Relaxed point defects in In3AsSe3 (Pmm2)

Each is one defect in a periodic cell, named by the atoms that it adds and removes. Nearby atoms may have rearranged, and its site needn't be the most stable one. Unless it was free, the lattice is the bulk crystal's, which may come from another functional.

One Se vacancy (As10In30Se29), relaxed in r2SCAN:
69
Lattice="-8.391 0 5.976 0 0 -11.952 0 -20.9701 0" pbc="T T T"
Se 0 -10.583 -10.398
Se 0 -6.193 -10.398
Se 0 -15.064 -10.302
Se 0 -1.713 -10.302
In -1.508 -18.873 -8.753
In -2.004 -14.717 -8.775
In -1.995 -10.492 -8.843
In -1.995 -6.284 -8.843
In -2.004 -2.059 -8.775
Se -6.468 -20.948 -7.236
Se -6.468 -16.799 -7.236
Se -6.451 -12.594 -7.183
Se -1.932 -12.583 -7.189
Se -6.445 -8.388 -7.176
Se -1.927 -8.388 -7.209
Se -6.451 -4.182 -7.183
Se -1.932 -4.193 -7.189
Se -1.965 -16.772 -7.094
Se -1.965 -0.004 -7.094
In -4.179 -8.388 -5.858
In -4.259 -20.91 -5.828
In -4.259 -16.836 -5.828
In -4.193 -12.602 -5.849
In -4.193 -4.174 -5.849
Se 0 -18.873 -4.433
Se 0 -14.65 -4.43
Se 0 -10.474 -4.407
Se 0 -6.302 -4.407
Se 0 -2.126 -4.43
As -4.21 -14.702 -4.293
As -4.183 -10.491 -4.3
As -4.183 -6.285 -4.3
As -4.21 -2.074 -4.293
As -4.476 -18.873 -4.193
In -2.081 -18.873 -2.933
In -1.987 -14.678 -2.872
In -6.396 -10.492 -2.867
In -6.396 -6.284 -2.867
In -1.987 -2.098 -2.872
In -6.883 -18.873 -2.777
In -6.387 -14.717 -2.799
In -1.983 -10.49 -2.841
In -1.983 -6.286 -2.841
In -6.387 -2.059 -2.799
Se -1.923 -20.948 -1.26
Se -1.923 -16.799 -1.26
Se -6.459 -12.583 -1.213
Se -1.94 -12.594 -1.207
Se -6.464 -8.388 -1.232
Se -1.946 -8.388 -1.2
Se -6.459 -4.193 -1.213
Se -1.94 -4.182 -1.207
Se -6.426 -16.772 -1.118
Se -6.426 -0.004 -1.118
In -4.132 -20.91 0.148
In -4.132 -16.836 0.148
In -4.198 -12.602 0.127
In -4.212 -8.388 0.118
In -4.198 -4.174 0.127
As -4.181 -14.702 1.683
As -4.209 -10.491 1.676
As -4.209 -6.285 1.676
As -4.181 -2.074 1.683
As -3.915 -18.873 1.783
In -6.31 -18.873 3.043
In -6.404 -14.678 3.104
In -6.408 -10.49 3.135
In -6.408 -6.286 3.135
In -6.404 -2.098 3.104
